Relaxed point defects in Sn3ZnO7 (P2/m)

Each is one defect in a periodic cell, named by the atoms that it adds and removes. Nearby atoms may have rearranged, and its site needn't be the most stable one. Unless it was free, the lattice is the bulk crystal's, which may come from another functional.

Sn in place of one O atom (O83Sn37Zn12, charge +2), loosely relaxed in r2SCAN:
132
Lattice="0 9.6563 0 -0.5514 0 10.7497 16.0288 0 0.4257" pbc="T T T"
Sn 0.002 3.223 0.01
Sn 0.001 6.434 0.014
O 4.573 1.458 0.536
O 4.587 8.187 0.547
O 4.574 4.827 0.586
O 1.934 0.001 0.693
O 1.794 3.22 0.942
Sn 5.826 3.234 0.961
O 1.791 6.44 0.956
Sn 5.826 6.42 0.961
Zn 2.723 4.83 1.149
O 9.38 0 1.174
Zn 2.705 1.633 1.231
O 9.426 3.214 1.174
O 9.431 6.438 1.175
Zn 2.719 8.023 1.198
Sn 5.994 9.649 1.15
O 7.051 4.826 1.494
O 15.461 1.595 1.607
O 7.033 1.659 1.598
O 15.445 4.827 1.627
O 7.047 7.989 1.589
O 15.457 8.062 1.607
Sn 8.971 1.621 2.405
Sn 8.922 4.825 2.385
Sn 8.976 8.033 2.405
O 5.067 3.257 2.907
O 5.078 6.392 2.911
O 5.117 9.651 3.068
O 13.501 0 3.19
O 13.528 3.244 3.225
O 13.531 6.412 3.227
O 10.75 1.612 3.293
O 10.713 4.827 3.273
O 10.753 8.042 3.293
O 2.718 1.553 3.415
O 2.695 4.834 3.422
O 2.736 8.114 3.431
O -0.042 -0.001 3.474
Sn 14.705 1.622 3.476
Sn 14.795 4.827 3.526
Sn 14.706 8.036 3.477
O 0.033 3.182 3.589
O 8.314 3.213 3.584
Zn 11.64 3.236 3.635
O 8.317 6.438 3.584
Zn 11.642 6.417 3.636
O 0.036 6.476 3.59
O 8.292 9.654 3.559
Zn 11.639 0 3.667
Sn 4.738 1.696 4.102
Sn 4.744 7.955 4.097
Sn 4.679 4.826 4.203
Sn 1.678 0.005 4.373
Sn 1.816 3.225 4.506
Sn 1.817 6.439 4.511
O 6.481 4.826 5.114
O 6.454 1.605 5.15
O 6.448 8.051 5.153
O 3.857 3.19 5.325
O 3.863 6.47 5.321
Sn 7.767 0 5.515
O 14.199 1.595 5.511
Sn 7.768 3.219 5.53
O 14.196 4.829 5.518
Sn 7.767 6.432 5.53
O 14.198 8.061 5.511
O 1.493 1.544 5.724
O 1.371 4.831 5.701
O 1.488 8.12 5.722
O 11.689 -0.001 5.811
O 11.684 3.215 5.808
O 11.685 6.438 5.808
O 9.008 1.595 5.952
O 9.01 4.825 5.974
O 9.005 8.057 5.951
Sn 13.698 0.001 6.697
Sn 13.68 3.216 6.672
Sn 13.68 6.441 6.674
Sn 3.939 9.638 6.847
Sn 10.818 1.604 6.904
Sn 10.818 4.827 6.917
Sn 10.817 8.049 6.904
O 7.046 3.175 7.437
O 7.046 6.476 7.438
O 6.926 9.654 7.412
Zn 3.815 3.223 7.519
Zn 3.82 6.426 7.534
O 15.556 0.001 7.594
O 15.477 3.211 7.591
O 15.477 6.452 7.594
Sn 0.719 1.63 7.681
Sn 0.702 4.831 7.679
Sn 0.724 8.032 7.684
O 12.802 1.605 7.756
O 4.738 4.823 7.772
O 12.793 4.827 7.754
O 12.801 8.052 7.756
O 1.954 3.219 7.964
O 10.295 3.207 8.048
O 1.956 6.44 7.959
O 10.295 6.445 8.049
O 2.166 0.003 8.096
O 4.521 1.48 8.085
O 4.534 8.16 8.088
O 10.295 9.655 8.052
Sn 6.544 4.824 8.625
Sn 6.552 1.605 8.677
Sn 6.549 8.046 8.684
O 8.394 1.589 9.516
O 8.389 4.825 9.49
O 8.393 8.065 9.517
O 0.088 1.61 9.569
O 0.081 4.831 9.586
O 0.091 8.046 9.573
Zn 3.541 0.075 9.717
O 5.976 3.202 9.82
O 5.98 6.441 9.821
O 5.941 0.003 9.891
Sn 9.65 -0.001 10.047
Zn 12.766 1.611 9.991
Sn 9.629 3.218 10.032
Zn 12.764 4.827 9.997
Sn 9.629 6.435 10.031
Zn 12.764 8.044 9.993
O 13.708 9.655 10.218
O 13.697 3.218 10.265
O 13.695 6.438 10.269
O 10.87 1.612 10.381
O 10.864 4.826 10.356
O 10.869 8.043 10.381
Sn -0.547 0.001 10.735

Sn in place of one O atom (O83Sn37Zn12, charge +4), loosely relaxed in r2SCAN:
132
Lattice="0 9.6563 0 -0.5514 0 10.7497 16.0288 0 0.4257" pbc="T T T"
Sn 0.035 6.436 0.054
O 1.964 0.116 0.645
O 1.964 3.106 0.648
O 4.647 4.787 0.738
O 4.653 8.079 0.738
O 1.876 6.438 0.888
Sn 5.865 6.43 1.037
Sn 6.067 3.369 1.113
Sn 6.068 9.505 1.113
O 9.357 0.009 1.207
O 9.359 3.204 1.207
Zn 2.755 4.804 1.19
O 9.524 6.436 1.243
Zn 2.757 8.073 1.17
O 6.926 1.609 1.573
O 7.155 4.93 1.636
O 7.151 7.939 1.635
O 15.717 1.609 1.715
O 15.593 4.791 1.681
O 15.592 8.082 1.68
Zn 1.666 1.606 1.864
Sn 9 1.607 2.458
Sn 9.045 4.838 2.464
Sn 9.045 8.032 2.464
O 5.097 0.019 2.956
O 5.096 3.194 2.956
O 5.121 6.436 3.003
O 13.62 0.009 3.238
O 13.62 3.208 3.237
O 13.623 6.436 3.217
O 10.813 1.608 3.279
O 10.844 4.815 3.301
O 10.843 8.058 3.301
O 2.698 4.798 3.406
O 2.699 8.073 3.405
O 2.671 1.608 3.471
O 0.132 0.026 3.556
O 8.324 0.006 3.6
Sn 14.792 1.609 3.599
O 0.132 3.191 3.556
O 8.325 3.208 3.601
Sn 14.826 4.827 3.552
O 0.088 6.436 3.61
Sn 14.828 8.045 3.551
Zn 11.723 0.01 3.656
Zn 11.722 3.207 3.657
O 8.438 6.435 3.659
Zn 11.728 6.437 3.655
Sn 4.738 1.607 4.175
Sn 4.711 4.831 4.181
Sn 4.709 8.039 4.183
Sn 1.864 6.436 4.509
Sn 1.856 3.249 4.575
Sn 1.857 9.622 4.576
O 6.479 4.819 5.127
O 6.479 8.052 5.126
O 6.474 1.607 5.155
O 3.867 0.02 5.304
O 3.866 3.195 5.303
O 3.839 6.434 5.302
O 14.198 4.818 5.532
O 14.197 8.054 5.532
O 14.238 1.608 5.588
Sn 7.758 3.217 5.561
Sn 7.762 6.436 5.557
Sn 7.758 9.653 5.561
O 1.368 1.608 5.689
O 1.411 4.83 5.746
O 1.41 8.04 5.745
O 11.685 0.005 5.83
O 11.685 3.211 5.83
O 11.693 6.437 5.834
O 9.015 1.608 5.943
O 9.015 4.814 5.962
O 9.015 8.058 5.962
Sn 13.631 3.232 6.706
Sn 13.676 6.436 6.703
Sn 13.63 9.641 6.706
Sn 10.786 1.608 6.928
Sn 10.797 4.83 6.934
Sn 10.797 8.042 6.934
Zn 3.849 3.227 7.393
Zn 3.844 9.644 7.401
O 7.055 0.014 7.476
Sn 0.569 1.606 7.546
O 7.055 3.202 7.476
Zn 3.821 6.436 7.516
O 7.107 6.435 7.47
O 15.435 3.251 7.636
O 15.466 6.435 7.634
O 15.432 9.619 7.637
Sn 0.723 4.839 7.704
Sn 0.723 8.031 7.703
O 12.785 1.608 7.787
O 4.698 4.82 7.831
O 12.789 4.833 7.789
O 12.789 8.039 7.789
O 4.701 8.052 7.824
O 4.584 1.608 8.032
O 1.952 6.435 8.008
O 10.294 0.001 8.069
O 1.936 0.091 8.056
O 1.94 3.12 8.063
O 10.293 3.214 8.069
O 10.285 6.436 8.07
Sn 6.507 1.608 8.686
Sn 6.514 4.832 8.666
Sn 6.514 8.039 8.663
O 8.354 1.607 9.54
O 8.356 4.824 9.549
O 8.357 8.047 9.548
O 0.178 1.611 9.565
O 0.056 4.833 9.587
O 0.056 8.038 9.586
O 5.969 0.005 9.918
O 5.97 3.208 9.919
O 5.982 6.436 9.878
Sn 2.496 1.626 10.025
Zn 12.662 1.608 9.971
Sn 9.577 3.218 10.049
Zn 12.724 4.844 10.043
Zn 12.726 8.03 10.042
Sn 9.577 9.654 10.049
Sn 9.592 6.436 10.054
O 13.645 0.027 10.326
O 13.641 3.191 10.327
O 10.808 1.608 10.406
O 10.833 4.816 10.374
O 13.678 6.437 10.415
O 10.834 8.056 10.374
Sn 15.437 3.259 11.132
Sn 15.441 9.615 11.131

Sn in place of one O atom (O83Sn37Zn12, charge +6), loosely relaxed in r2SCAN:
132
Lattice="0 9.6563 0 -0.5514 0 10.7497 16.0288 0 0.4257" pbc="T T T"
Sn 0.087 6.437 0.055
O 2.25 0.221 0.374
O 2.292 2.987 0.366
O 4.738 4.782 0.768
O 1.956 6.438 0.822
O 4.731 8.095 0.773
Zn 2.848 4.8 0.996
Sn 5.913 6.438 1.089
Zn 2.842 8.08 1.057
Sn 6.153 3.384 1.211
Sn 6.151 9.492 1.211
O 9.36 0.008 1.256
O 9.361 3.208 1.256
O 9.551 6.438 1.293
O 6.962 1.609 1.647
Zn 1.881 1.62 1.732
O 15.922 1.617 1.686
O 15.739 4.754 1.686
O 7.205 4.958 1.709
O 7.203 7.917 1.708
O 15.746 8.117 1.69
Sn 9.033 1.608 2.521
Sn 9.093 4.843 2.53
Sn 9.092 8.031 2.53
O 5.106 0.018 2.998
O 5.106 3.2 2.996
O 5.14 6.438 3.039
O 13.672 6.437 3.148
O 13.674 0.027 3.187
O 13.671 3.19 3.186
O 10.848 1.607 3.317
O 10.896 4.813 3.344
O 10.895 8.061 3.345
O 2.694 1.61 3.435
O 2.72 4.794 3.402
O 2.72 8.081 3.396
O 0.157 0.021 3.537
O 0.155 3.199 3.541
Sn 14.854 4.824 3.533
Sn 14.856 8.049 3.533
Zn 11.776 0.017 3.644
Sn 14.857 1.61 3.59
Zn 11.773 3.199 3.647
O 0.109 6.436 3.602
O 8.338 0.005 3.658
O 8.339 3.21 3.658
O 8.487 6.437 3.736
Zn 11.781 6.437 3.657
Sn 4.741 1.609 4.191
Sn 4.709 4.837 4.203
Sn 4.711 8.037 4.208
Sn 1.876 3.256 4.545
Sn 1.879 6.436 4.503
Sn 1.876 9.619 4.543
O 6.452 1.607 5.191
O 6.453 4.815 5.181
O 6.455 8.058 5.182
O 3.832 6.438 5.33
O 3.858 0.045 5.355
O 3.86 3.17 5.356
O 14.156 4.825 5.494
O 14.158 8.048 5.494
Sn 7.723 0.005 5.612
O 1.361 1.608 5.637
O 14.27 1.609 5.593
Sn 7.721 3.211 5.611
Sn 7.74 6.436 5.605
O 1.423 4.817 5.748
O 1.424 8.056 5.745
O 11.644 0.01 5.837
O 11.643 3.207 5.837
O 11.652 6.437 5.85
O 8.962 1.609 6.028
O 8.954 4.798 6.056
O 8.955 8.075 6.056
Sn 13.57 3.243 6.669
Sn 13.635 6.437 6.68
Sn 13.571 9.631 6.667
Sn 10.76 1.608 6.959
Sn 10.767 4.832 6.965
Sn 10.768 8.042 6.966
Sn 0.389 1.609 7.377
Zn 3.823 3.221 7.412
Zn 3.819 9.651 7.414
O 6.87 0.074 7.514
O 6.866 3.143 7.513
Zn 3.814 6.436 7.528
O 7.027 6.436 7.502
O 15.377 3.307 7.608
O 15.43 6.434 7.622
O 15.379 9.567 7.606
Sn 0.686 4.854 7.671
Sn 0.685 8.016 7.669
O 12.788 1.607 7.781
O 12.775 4.838 7.789
O 12.777 8.036 7.789
O 4.628 4.801 7.942
O 4.631 8.072 7.934
O 1.867 0.177 8.044
O 1.87 3.04 8.04
O 1.925 6.436 7.995
O 10.292 0.004 8.109
O 10.292 3.213 8.109
O 10.262 6.436 8.102
O 4.134 1.607 8.573
Sn 6.481 4.83 8.714
Sn 6.482 8.043 8.712
Sn 6.525 1.608 8.842
O 0.095 1.615 9.458
Sn 2.305 1.608 9.633
O 8.381 1.608 9.59
O 0.104 4.811 9.583
O 8.337 4.806 9.57
O 0.095 8.057 9.576
O 8.339 8.067 9.569
O 5.989 6.438 9.923
O 5.956 0.019 9.997
Zn 12.653 1.605 9.967
O 5.958 3.196 9.997
Zn 12.711 4.877 10.045
Zn 12.719 8.01 10.05
Sn 9.597 3.224 10.102
Sn 9.564 6.437 10.086
Sn 9.597 9.65 10.102
O 13.612 3.204 10.343
O 13.629 0.021 10.358
O 10.83 4.833 10.401
O 13.724 6.439 10.446
O 10.833 8.042 10.4
O 10.819 1.608 10.455
Sn 15.418 3.252 11.083
Sn 15.443 9.623 11.09

Sn in place of one O atom (O83Sn37Zn12, charge +3, atomic moments summing to 0.8 μB), loosely relaxed in r2SCAN:
132
Lattice="0 9.6563 0 -0.5514 0 10.7497 16.0288 0 0.4257" pbc="T T T"
Sn 0.011 3.224 0.015
Sn 0.01 6.435 0.021
O 4.526 1.464 0.547
O 2.053 0.007 0.564
O 4.583 4.824 0.595
O 4.556 8.162 0.577
O 1.811 3.223 0.92
O 1.803 6.439 0.943
Sn 5.828 3.228 0.958
Sn 5.831 6.423 0.957
Zn 2.734 4.832 1.134
Sn 5.951 9.646 1.07
O 9.372 0 1.169
O 9.411 3.212 1.169
O 9.418 6.439 1.171
Zn 2.711 8.002 1.318
Zn 2.68 1.658 1.367
O 7.042 4.824 1.51
O 7.002 1.642 1.594
O 15.552 1.574 1.634
O 15.467 4.827 1.638
O 7.018 8.004 1.596
O 15.546 8.085 1.633
Sn 8.954 1.617 2.398
Sn 8.922 4.826 2.383
Sn 8.96 8.036 2.398
O 5.051 3.244 2.905
O 5.066 6.396 2.909
O 5.094 9.652 3.055
O 13.525 0.001 3.189
O 13.548 3.234 3.216
O 13.548 6.421 3.214
O 10.745 1.61 3.277
O 10.723 4.826 3.26
O 10.749 8.045 3.278
O 2.715 1.534 3.442
O 2.695 4.828 3.419
O 2.725 8.128 3.44
Sn 14.729 1.618 3.485
Sn 14.801 4.828 3.528
Sn 14.728 8.038 3.485
O -0.012 9.655 3.496
Zn 11.644 0.001 3.639
O 0.051 3.184 3.59
O 8.309 3.212 3.582
Zn 11.646 3.229 3.607
O 8.313 6.439 3.583
Zn 11.647 6.424 3.609
O 0.051 6.474 3.593
O 8.292 9.654 3.562
Sn 4.752 1.684 4.108
Sn 4.756 7.96 4.094
Sn 4.685 4.824 4.184
Sn 1.683 -0.001 4.44
Sn 1.823 3.231 4.518
Sn 1.828 6.43 4.512
O 6.459 1.606 5.146
O 6.476 4.824 5.103
O 6.453 8.049 5.147
O 3.859 3.188 5.306
O 3.862 6.469 5.3
O 14.209 1.597 5.512
Sn 7.772 3.222 5.53
O 14.195 4.829 5.51
Sn 7.77 6.43 5.528
O 14.205 8.06 5.511
Sn 7.776 9.655 5.514
O 1.485 1.561 5.733
O 1.38 4.832 5.706
O 1.491 8.097 5.735
O 11.691 0 5.804
O 11.687 3.214 5.798
O 11.687 6.44 5.799
O 9.011 1.598 5.945
O 9.009 8.055 5.945
O 9.015 4.826 5.959
Sn 13.688 0 6.687
Sn 13.67 3.218 6.665
Sn 13.673 6.438 6.668
Sn 10.816 1.606 6.9
Sn 10.819 4.827 6.911
Sn 10.816 8.049 6.899
Sn 3.981 9.651 6.916
O 6.927 0 7.391
O 7.067 3.182 7.437
O 7.072 6.467 7.435
Zn 3.816 3.234 7.517
Zn 3.818 6.416 7.519
O 15.554 -0.001 7.579
O 15.465 3.219 7.592
O 15.468 6.444 7.595
Sn 0.696 1.641 7.668
Sn 0.702 4.83 7.683
Sn 0.706 8.021 7.677
O 12.807 1.604 7.754
O 4.746 4.824 7.763
O 12.798 4.828 7.754
O 12.807 8.051 7.753
O 4.577 1.533 8.03
O 1.948 3.216 7.955
O 10.307 3.211 8.043
O 1.951 6.441 7.958
O 10.307 6.443 8.043
O 4.595 8.11 8.007
O 10.3 9.655 8.043
O 2.146 0.01 8.098
Sn 6.55 4.825 8.623
Sn 6.558 1.605 8.68
Sn 6.559 8.045 8.678
O 8.41 1.598 9.495
O 8.393 4.826 9.49
O 8.411 8.055 9.494
O 0.091 1.605 9.565
O 0.075 4.832 9.586
O 0.089 8.052 9.569
O 5.984 3.206 9.823
O 5.988 6.441 9.821
O 6.046 9.653 9.886
Zn 2.967 0.112 9.951
Zn 12.75 1.615 9.982
Sn 9.627 3.219 10.028
Zn 12.77 4.828 10.023
Sn 9.627 6.434 10.027
Zn 12.751 8.041 9.984
Sn 9.64 9.655 10.041
O 13.691 0.001 10.233
O 13.693 3.21 10.305
O 13.691 6.446 10.309
O 10.864 1.61 10.378
O 10.865 4.826 10.356
O 10.864 8.044 10.379
Sn 15.472 0.001 11.137

Sn in place of one O atom (O83Sn37Zn12, charge +5, atomic moments summing to 0.8 μB), loosely relaxed in r2SCAN:
132
Lattice="0 9.6563 0 -0.5514 0 10.7497 16.0288 0 0.4257" pbc="T T T"
Sn 0.055 6.436 0.057
O 2.082 0.153 0.504
O 2.083 3.062 0.505
O 4.685 4.779 0.75
O 4.687 8.091 0.75
O 1.908 6.436 0.86
Sn 5.873 6.434 1.049
Zn 2.791 4.798 1.131
Zn 2.793 8.074 1.13
O 9.354 0.007 1.223
O 9.355 3.208 1.223
Sn 6.109 3.374 1.154
Sn 6.109 9.499 1.154
O 9.542 6.436 1.262
O 6.947 1.608 1.603
O 15.814 1.607 1.705
O 15.653 4.772 1.681
O 7.179 4.948 1.656
O 7.178 7.923 1.656
O 15.653 8.099 1.681
Zn 1.771 1.607 1.781
Sn 9.012 1.607 2.48
Sn 9.068 4.842 2.489
Sn 9.067 8.029 2.489
O 5.105 0.014 2.968
O 5.104 3.2 2.967
O 5.133 6.436 3.013
O 13.638 0.019 3.221
O 13.638 3.197 3.221
O 13.639 6.436 3.186
O 10.823 1.608 3.29
O 10.864 4.812 3.32
O 10.863 8.061 3.321
O 2.683 1.607 3.448
O 2.706 4.797 3.395
O 2.706 8.075 3.397
O 0.143 0.019 3.545
O 0.142 3.197 3.545
Sn 14.836 4.826 3.541
Sn 14.836 8.046 3.541
O 8.325 0.004 3.617
Sn 14.826 1.608 3.592
O 8.325 3.21 3.618
O 0.093 6.436 3.615
Zn 11.739 0.016 3.654
Zn 11.739 3.2 3.654
O 8.46 6.436 3.688
Zn 11.745 6.437 3.656
Sn 4.74 1.608 4.164
Sn 4.71 4.833 4.185
Sn 4.71 8.037 4.187
Sn 1.87 3.247 4.549
Sn 1.872 6.436 4.506
Sn 1.87 9.625 4.549
O 6.47 4.818 5.143
O 6.47 8.053 5.144
O 6.46 1.607 5.169
O 3.869 0.033 5.315
O 3.868 3.183 5.314
O 3.839 6.434 5.308
O 14.175 4.822 5.514
O 14.175 8.051 5.514
Sn 7.739 0.001 5.578
O 14.261 1.608 5.594
Sn 7.739 3.214 5.578
Sn 7.753 6.436 5.571
O 1.373 1.607 5.669
O 1.432 4.815 5.749
O 1.433 8.057 5.75
O 11.664 0.007 5.831
O 11.663 3.21 5.832
O 11.672 6.437 5.84
O 8.991 1.608 5.968
O 8.986 4.805 5.998
O 8.986 8.067 5.997
Sn 13.6 3.237 6.686
Sn 13.655 6.436 6.693
Sn 13.6 9.635 6.686
Sn 10.769 1.608 6.938
Sn 10.779 4.832 6.946
Sn 10.779 8.041 6.946
Zn 3.843 3.229 7.379
Zn 3.841 9.644 7.38
O 6.964 0.045 7.484
Sn 0.477 1.608 7.464
O 6.963 3.172 7.484
Zn 3.82 6.436 7.517
O 7.074 6.436 7.477
O 15.412 3.282 7.616
O 15.454 6.436 7.621
O 15.412 9.59 7.616
Sn 0.711 4.846 7.688
Sn 0.711 8.026 7.688
O 12.782 1.608 7.777
O 12.777 4.834 7.785
O 12.778 8.038 7.785
O 4.671 4.813 7.863
O 4.672 8.06 7.859
O 1.943 6.436 8.001
O 10.281 0.003 8.079
O 1.922 0.154 8.077
O 1.922 3.063 8.075
O 10.28 3.213 8.079
O 10.266 6.436 8.079
O 4.39 1.608 8.28
Sn 6.497 4.832 8.676
Sn 6.497 8.04 8.675
Sn 6.484 1.608 8.751
O 0.139 1.609 9.505
O 8.349 1.607 9.556
O 0.065 4.831 9.576
O 8.344 4.818 9.552
O 0.066 8.042 9.576
O 8.344 8.054 9.551
Sn 2.411 1.608 9.785
O 5.965 0.005 9.95
O 5.966 3.21 9.95
O 5.982 6.436 9.889
Zn 12.655 1.608 9.976
Zn 12.717 4.852 10.045
Zn 12.717 8.019 10.045
Sn 9.576 3.219 10.065
Sn 9.579 6.436 10.064
Sn 9.576 9.652 10.065
O 13.635 0.022 10.335
O 13.634 3.193 10.335
O 10.804 1.608 10.413
O 10.827 4.819 10.375
O 13.69 6.436 10.432
O 10.827 8.053 10.376
Sn 15.443 3.253 11.108
Sn 15.444 9.619 11.107

Sn in place of one Zn atom (O84Sn37Zn11, charge +2), loosely relaxed in r2SCAN:
132
Lattice="0 9.6563 0 -0.5514 0 10.7497 16.0288 0 0.4257" pbc="T T T"
Sn 15.996 6.438 0.45
O 4.565 1.609 0.746
O 1.842 3.282 0.835
O 4.628 4.817 0.771
O 4.628 8.057 0.771
O 1.842 9.593 0.837
O 1.78 6.438 0.887
Sn 5.928 3.253 1.097
Sn 5.888 6.437 1.083
Sn 5.927 9.622 1.097
O 9.42 0.003 1.243
O 9.42 3.216 1.243
Zn 2.78 4.915 1.226
Zn 2.78 7.962 1.226
Sn 2.674 1.607 1.267
O 9.465 6.438 1.254
O 7.043 1.609 1.607
O 7.096 4.846 1.621
O 15.461 4.809 1.647
O 7.096 8.028 1.621
O 15.461 8.066 1.647
O 15.594 1.61 1.677
Sn 8.963 1.609 2.463
Sn 8.979 4.831 2.468
Sn 8.979 8.044 2.468
O 5.104 0.018 3.043
O 5.103 3.2 3.042
O 5.13 6.437 3.054
O 13.573 0.01 3.25
O 2.664 1.61 3.336
O 10.771 1.61 3.312
O 13.572 3.208 3.25
O 10.782 4.823 3.319
O 13.563 6.437 3.259
O 10.782 8.053 3.319
O 2.681 4.817 3.408
O 2.682 8.058 3.408
Sn 14.781 4.828 3.547
Sn 14.781 8.047 3.547
O 0.069 0.001 3.565
O 8.328 0.003 3.642
Sn 14.792 1.61 3.557
O 0.069 3.219 3.565
O 8.328 3.215 3.642
O 0.052 6.437 3.567
Zn 11.677 0.007 3.659
Zn 11.677 3.213 3.659
O 8.351 6.437 3.653
Zn 11.669 6.438 3.661
Sn 4.681 4.829 4.225
Sn 4.681 8.045 4.226
Sn 4.718 1.609 4.266
Sn 1.818 6.438 4.504
Sn 1.806 3.244 4.551
Sn 1.806 9.63 4.55
O 6.479 1.609 5.197
O 6.457 4.819 5.173
O 6.457 8.055 5.173
O 3.796 0.022 5.317
O 3.796 3.197 5.316
O 3.802 6.437 5.326
O 14.183 1.61 5.548
O 14.177 4.824 5.542
O 14.177 8.051 5.542
Sn 7.754 3.224 5.587
Sn 7.734 6.438 5.579
Sn 7.754 9.651 5.587
O 1.343 1.609 5.669
O 1.322 4.846 5.697
O 1.321 8.03 5.698
O 11.669 0 5.842
O 11.669 3.22 5.842
O 11.669 6.438 5.843
O 9.015 1.609 5.966
O 9.011 4.831 5.968
O 9.012 8.044 5.968
Sn 13.643 0 6.706
Sn 13.643 3.219 6.706
Sn 13.646 6.438 6.702
Sn 10.785 1.61 6.94
Sn 10.785 4.829 6.946
Sn 10.786 8.046 6.946
Zn 3.796 3.22 7.538
O 7.114 3.221 7.51
Zn 3.783 6.437 7.532
O 7.11 6.438 7.503
Zn 3.796 9.654 7.538
O 7.114 9.654 7.51
O 15.422 0.008 7.657
Sn 0.678 1.609 7.677
O 15.422 3.211 7.657
Sn 0.678 4.832 7.689
O 15.418 6.437 7.656
Sn 0.678 8.043 7.689
O 4.698 1.609 7.827
O 12.767 1.609 7.783
O 4.696 4.829 7.824
O 12.772 4.828 7.787
O 4.696 8.045 7.824
O 12.772 8.047 7.787
O 1.911 0.005 7.953
O 1.911 3.215 7.953
O 1.907 6.438 7.986
O 10.285 0.002 8.088
O 10.285 3.217 8.088
O 10.285 6.438 8.09
Sn 6.503 1.609 8.69
Sn 6.497 4.83 8.693
Sn 6.497 8.045 8.693
O 0.093 1.611 9.634
O 8.345 1.609 9.571
O 0.017 4.815 9.593
O 8.346 4.83 9.573
O 8.346 8.045 9.573
O 0.017 8.061 9.593
O 5.963 0.006 9.911
O 5.963 3.212 9.911
O 5.974 6.437 9.906
Zn 12.654 1.609 9.973
Zn 12.696 4.841 10.018
Zn 12.696 8.034 10.019
Sn 9.564 3.221 10.072
Sn 9.572 6.438 10.075
Sn 9.564 9.654 10.071
O 13.595 0.015 10.313
O 13.594 3.203 10.312
O 13.636 6.437 10.344
O 10.799 1.61 10.406
O 10.816 4.826 10.394
O 10.817 8.05 10.395
Sn 15.382 3.233 11.16
Sn 15.384 9.643 11.161
